Relaxed structures from a DFT study of an O vacancy near the interface of amorphous ZrO2 on amorphous SiO2

They can include metastable forms and reference structures, such as a clean host or a free molecule. Learned potentials proposed many of the starting structures, and made any amorphous part.

A reaction's end (H2O149Si35Zr40), relaxed in HSE06:
226
Lattice="11 0 0 0 11 0 0 0 24.5741" pbc="T T T"
O 7.036 3.709 0.086
Zr 8.039 7.383 0.127
Si 8.003 2.401 0.205
Zr 3.299 10.781 0.269
O 0.755 8.742 0.512
O 1.208 3.297 0.575
O 7.049 1.278 0.942
Zr 4.326 7.596 0.937
O 9.303 2.835 1.105
Zr 10.608 4.666 1.175
O 6.231 8.026 1.23
O 1.609 0.292 1.306
Zr 10.795 10.382 1.329
O 9.023 8.755 1.397
O 8.717 5.893 1.531
Zr 7.26 10.114 1.496
O 3.975 0.899 1.919
O 3.408 9.28 1.944
O 9.037 0.158 2.022
Zr 2.231 2.139 2.114
O 0.646 5.897 2.323
O 3.448 6.703 2.529
O 4.174 3.385 2.57
Zr 5.661 1.973 2.764
O 0.191 1.536 2.98
O 7.38 3.037 3.023
O 0.2 9.131 2.982
O 5.848 10.814 2.968
Zr 9.261 1.914 3.146
Zr 7.882 5.011 3.223
O 9.814 4.162 3.255
Zr 1.669 7.678 3.285
O 7.529 9.124 3.307
Zr 9.338 8.285 3.413
O 1.603 3.537 3.469
Zr 3.727 10.479 3.559
O 5.954 5.497 3.707
Zr 3.965 5.067 3.754
O 2.547 1.035 3.978
O 8.191 0.603 4.414
Zr 0.38 5.033 4.374
O 8.344 6.666 4.371
O 10.933 7.149 4.455
O 2.717 8.801 4.559
O 5.327 1.704 4.689
O 2.196 6.01 4.669
Zr 6.712 10.078 4.892
Zr 1.125 2.022 5.047
O 9.989 2.35 5.236
O 9.241 9.096 5.324
O 4.715 10.147 5.255
O 3.845 3.879 5.419
O 7.62 4.424 5.505
O 6.176 8.158 5.534
O 0.272 0.185 5.674
O 4.483 6.279 5.687
Zr 6.538 6.213 5.766
O 1.232 3.904 5.893
Zr 9.202 0.387 6.146
O 10.162 5.334 6.051
Zr 4.137 8.359 6.24
Zr 9.818 7.339 6.261
Zr 4.436 2.183 6.43
Zr 9.064 3.652 6.62
O 2.402 1.61 6.704
Zr 2.727 5.152 6.704
O 7.317 10.651 6.755
O 8.375 1.854 7.244
O 8.081 6.771 7.158
Zr 0.897 10.115 7.192
O 0.42 8.081 7.252
O 2.819 9.681 7.406
O 4.879 0.525 7.619
O 3.11 7.008 7.556
O 5.898 2.847 7.695
O 9.886 10.344 7.815
O 3.401 3.662 8.041
O 5.089 8.686 7.994
O 1.18 5.527 8.133
O 0.061 2.991 8.168
O 5.815 5.732 8.206
Zr 6.767 0.939 8.317
O 8.867 4.271 8.522
Zr 1.844 2.193 8.643
O 1.013 0.332 8.778
Zr 1.635 7.413 8.937
Zr 7.771 5.987 9.046
Zr 4.007 10.325 9.063
Zr 5.116 3.96 9.364
Zr 10.837 4.581 9.389
Zr 4.899 7.34 9.47
O 8.42 1.024 9.739
O 3.381 1.262 9.651
O 9.696 6.385 9.664
O 6.053 10.402 9.687
O 3.181 8.481 9.765
O 0.372 8.851 9.836
Zr 10.154 10.685 9.82
O 6.928 7.54 9.964
O 3.828 5.738 10.058
O 5.975 2.153 10.17
O 6.92 4.54 10.279
O 1.399 3.506 10.441
O 1.148 6.242 10.629
Zr 7.97 2.787 10.721
O 9.044 9.227 10.8
O 9.832 3.592 11.006
Zr 7.054 9.352 11.122
O 10.879 0.879 11.172
O 4.013 3.602 11.156
Zr 10.398 7.598 11.188
O 3.883 10.55 11.438
O 5.112 8.306 11.451
Zr 4.21 1.628 11.565
Zr 2.622 5.04 11.596
H 10.514 5.608 12.009
Zr 0.274 2.548 12.056
H 9.82 5.865 12.271
O 7.302 10.908 12.269
Si 4.197 9.281 12.383
O 2.38 1.846 12.522
O 7.877 2.4 12.609
O 0.41 7.824 12.831
O 5.446 1.574 13.084
O 7.304 8.285 13.135
Si 7.003 1.169 13.22
O 1.014 4.302 13.179
O 3.48 5.914 13.151
O 2.965 8.671 13.231
Si 8.556 7.208 13.399
O 5.231 9.735 13.582
O 0.316 1.816 13.921
Si 1.859 1.391 14.02
O 7.831 5.958 14.209
O 2.019 10.829 14.211
Si 6.196 8.663 14.306
Si 0.087 7.619 14.395
O 9.648 4.162 14.47
Si 4.326 6.064 14.511
O 5.399 7.294 14.537
Si 0.241 4.554 14.626
O 9.501 7.914 14.572
Si 2.371 9.33 14.599
O 7.46 0.861 14.733
O 5.036 4.623 14.736
O 0.411 6.13 14.892
O 2.777 2.16 15.08
O 1.054 8.626 15.188
Si 8.401 4.864 15.261
O 7.044 9.356 15.494
O 7.211 3.903 15.842
O 3.46 9.319 15.792
O 3.498 6.347 15.894
Si 7.649 10.824 15.935
O 0.689 3.848 16.006
Si 5.602 3.952 16.099
O 4.952 2.498 16.421
O 9.18 10.898 16.479
Si 3.411 2.024 16.556
O 9.058 5.566 16.562
O 3.161 0.538 17.102
O 0.303 1.417 17.057
O 6.766 0.272 17.204
Si 0.897 2.929 17.31
Si 4.237 6.26 17.343
Si 3.38 9.966 17.269
O 5.074 4.862 17.351
O 2.5 2.925 17.55
O 5.382 7.373 17.594
Si 10.002 0.648 17.664
Si 8.922 5.742 18.15
O 4.744 9.826 18.051
O 2.339 9.132 18.181
Si 6.173 10.394 18.4
O 9.152 1.796 18.458
O 3.142 6.558 18.496
O 7.632 6.564 18.524
O 0.173 3.451 18.668
O 10.199 6.541 18.708
O 7.046 9.072 18.736
Si 6.452 7.565 18.791
O 10.376 10.572 18.815
O 8.724 4.325 18.885
Si 2.592 7.913 19.229
Si 9.692 3.108 19.251
O 6.03 0.317 19.691
O 1.217 7.565 19.924
Si 10.675 7.22 20.082
O 5.86 7.197 20.254
Si 9.906 10.204 20.322
O 3.591 8.4 20.423
O 9.896 8.597 20.444
O 8.436 10.764 20.676
Si 7.038 0.523 20.91
O 9.664 2.918 20.873
O 7.219 2.106 21.048
O 10.478 6.172 21.31
Si 4.689 7.588 21.294
O 10.927 10.911 21.369
Si 8.369 2.888 21.853
O 3.941 6.289 21.905
O 7.802 4.351 22.221
O 6.313 10.969 22.231
O 5.369 8.512 22.462
Si 0.442 0.356 22.824
O 1.015 1.888 22.805
O 1.036 7.536 22.803
O 5.197 4.238 22.885
Si 10.667 6.611 22.859
O 2.598 4.124 22.991
Si 3.874 5.159 23.078
Si 6.106 9.741 23.223
O 1.731 10.304 23.153
O 8.57 2.1 23.272
O 9.419 7.482 23.335
Si 6.682 4.639 23.365
Si 1.976 2.822 23.738
Si 1.587 8.706 23.735
O 6.766 6.168 23.787
O 10.774 5.391 23.928
O 10.445 0.069 24.032
O 7.48 9.358 23.992
O 3.166 8.639 24.099
O 3.095 1.819 24.35
O 3.915 5.938 24.487
O 5.25 10.279 24.509

A reaction's end (H2O149Si35Zr40), relaxed in HSE06:
226
Lattice="11 0 0 0 11 0 0 0 24.5741" pbc="T T T"
O 7.061 3.652 0.134
Zr 8.082 7.358 0.146
Si 8.048 2.343 0.218
Zr 3.291 10.723 0.282
O 0.78 8.641 0.475
O 1.239 3.269 0.573
O 7.095 1.199 0.927
Zr 4.367 7.576 0.951
O 9.361 2.787 1.091
Zr 10.654 4.659 1.163
O 1.582 0.238 1.334
O 8.775 5.736 1.337
O 6.28 8.014 1.295
Zr 10.806 10.245 1.279
O 9.054 8.679 1.478
Zr 7.336 10.066 1.55
O 3.984 0.833 1.903
O 3.421 9.237 1.939
O 9.139 0.145 2.037
Zr 2.271 2.123 2.105
O 0.629 5.925 2.358
O 4.205 3.294 2.458
O 3.44 6.674 2.507
Zr 5.705 1.913 2.687
O 5.883 10.792 2.943
O 7.439 2.93 2.953
Zr 7.854 4.92 3.001
O 0.258 9.094 3.009
O 0.305 1.681 3.054
Zr 9.349 1.914 3.155
O 9.836 4.165 3.229
Zr 1.707 7.645 3.327
O 1.8 3.652 3.437
O 7.658 9.235 3.416
O 5.909 5.412 3.468
Zr 3.887 4.953 3.634
Zr 9.426 8.299 3.606
Zr 3.731 10.457 3.559
O 2.628 1.068 3.992
O 8.268 6.629 4.052
Zr 0.371 5.062 4.398
O 8.315 0.615 4.457
O 10.977 7.127 4.588
O 2.783 8.797 4.564
O 5.47 1.698 4.656
O 2.239 6.011 4.673
Zr 6.732 10.21 4.913
Zr 1.192 2.083 5.047
O 4.734 10.227 5.249
O 10.029 2.432 5.26
O 7.568 4.411 5.298
O 3.935 3.903 5.374
Zr 6.609 6.31 5.412
O 6.21 8.273 5.452
O 9.337 8.968 5.54
O 0.342 0.245 5.662
O 4.588 6.319 5.655
O 1.298 3.945 5.878
O 10.14 5.317 6.093
Zr 9.305 0.433 6.201
Zr 4.232 8.402 6.238
Zr 4.532 2.206 6.36
Zr 8.923 3.713 6.52
Zr 9.928 7.287 6.63
O 2.5 1.665 6.682
Zr 2.839 5.213 6.663
O 7.415 10.677 6.787
O 7.904 6.634 7.005
Zr 1.064 10.153 7.148
O 8.462 1.886 7.283
O 0.7 8.157 7.253
O 2.997 9.822 7.26
O 4.98 0.6 7.581
O 6.029 2.881 7.636
O 3.24 7.042 7.596
O 10.052 10.411 7.845
O 3.505 3.718 8.004
O 5.165 8.746 8.014
O 1.301 5.509 8.082
O 0.132 2.958 8.196
Zr 6.855 0.961 8.316
O 8.896 4.338 8.462
O 5.684 5.748 8.535
Zr 1.938 2.265 8.612
O 9.85 6.824 8.723
O 1.27 0.3 8.797
Zr 7.789 6.048 9.018
Zr 1.724 7.353 9.011
Zr 3.999 10.45 8.999
Zr 10.819 4.627 9.247
Zr 5.235 3.878 9.304
Zr 4.858 7.428 9.462
O 3.531 1.44 9.634
O 3.151 8.705 9.67
O 6.068 10.472 9.679
O 8.495 0.988 9.761
Zr 10.271 10.683 9.832
O 0.406 8.819 9.884
O 6.946 7.604 9.976
O 6.065 2.146 10.17
O 7.025 4.486 10.242
O 3.323 6.202 10.171
O 1.456 3.556 10.416
O 0.766 6.14 10.559
Zr 8.053 2.781 10.723
H 9.007 5.973 10.656
O 9.027 9.249 10.762
O 9.886 3.619 10.922
Zr 10.224 7.556 10.883
O 10.996 0.902 11.138
O 4.079 3.799 11.071
Zr 7.016 9.425 11.066
O 5.081 8.42 11.42
O 3.889 10.704 11.441
Zr 4.237 1.773 11.563
Zr 2.524 5.09 11.584
Zr 0.303 2.618 11.983
Si 4.142 9.39 12.331
H 8.816 6.55 12.447
O 7.295 10.861 12.357
O 2.428 2.023 12.527
O 7.983 2.356 12.613
O 0.075 7.696 12.65
O 5.505 1.669 13.051
O 0.892 4.373 13.14
O 2.871 8.732 13.096
Si 7.037 1.186 13.23
O 3.398 5.867 13.216
O 7.193 8.206 13.195
O 5.126 9.78 13.597
Si 8.296 7.119 13.708
O 0.312 1.868 13.858
Si 1.858 1.486 13.984
O 2.074 10.922 14.112
Si 10.979 7.612 14.247
Si 6.061 8.697 14.324
O 9.541 4.218 14.454
Si 2.289 9.393 14.472
Si 0.148 4.597 14.593
O 7.622 5.943 14.563
Si 4.246 6.039 14.567
O 5.249 7.338 14.575
O 9.407 7.882 14.583
O 7.414 0.906 14.772
O 5.028 4.631 14.814
O 0.35 6.179 14.856
O 0.905 8.726 14.922
O 2.731 2.229 15.095
Si 8.342 4.756 15.419
O 6.951 9.393 15.489
O 3.293 9.291 15.733
Si 7.603 10.844 15.949
O 7.155 3.791 15.977
O 0.618 3.881 15.964
O 3.414 6.283 15.954
Si 5.537 3.913 16.18
O 4.862 2.468 16.491
O 9.145 10.887 16.467
Si 3.31 2.02 16.583
O 9.127 5.36 16.683
O 0.211 1.461 17.027
O 3.006 0.519 17.064
Si 3.298 9.95 17.21
O 6.786 0.294 17.257
Si 0.8 2.972 17.282
O 5.018 4.831 17.428
Si 4.147 6.208 17.402
O 2.398 2.934 17.563
O 5.249 7.367 17.65
Si 9.936 0.672 17.655
O 4.718 9.884 17.893
Si 8.885 5.716 18.227
O 2.345 9.085 18.182
O 9.078 1.826 18.44
O 7.569 6.575 18.355
Si 6.117 10.397 18.399
O 0.066 3.505 18.633
O 3.046 6.483 18.552
O 10.137 6.57 18.745
O 6.952 9.053 18.746
Si 6.393 7.535 18.779
O 10.336 10.606 18.808
O 8.639 4.362 19.061
Si 9.623 3.112 19.277
Si 2.574 7.882 19.255
O 5.952 0.28 19.719
O 1.18 7.618 19.949
Si 10.644 7.246 20.109
O 5.888 7.113 20.258
Si 9.877 10.222 20.316
O 3.625 8.344 20.414
O 9.85 8.616 20.451
O 8.403 10.781 20.648
Si 6.992 0.508 20.916
O 9.647 2.847 20.887
O 7.176 2.092 21.065
O 10.458 6.17 21.308
Si 4.721 7.532 21.301
O 10.92 10.905 21.353
Si 8.352 2.843 21.871
O 3.968 6.241 21.919
O 7.824 4.313 22.272
O 6.317 10.934 22.251
O 5.419 8.463 22.451
Si 0.45 0.313 22.815
O 1.024 1.845 22.812
O 1.077 7.496 22.75
O 5.227 4.199 22.931
Si 10.71 6.573 22.859
O 2.634 4.074 22.994
Si 3.9 5.118 23.102
O 1.739 10.253 23.138
Si 6.126 9.7 23.241
O 8.57 2.039 23.274
Si 6.707 4.604 23.42
O 9.474 7.447 23.369
Si 1.993 2.779 23.74
Si 1.624 8.646 23.703
O 6.777 6.136 23.84
O 10.875 5.348 23.899
O 7.504 9.329 24.015
O 10.447 10.994 24.008
O 3.194 8.588 24.086
O 3.096 1.764 24.359
O 3.935 5.909 24.504
O 5.233 10.211 24.503
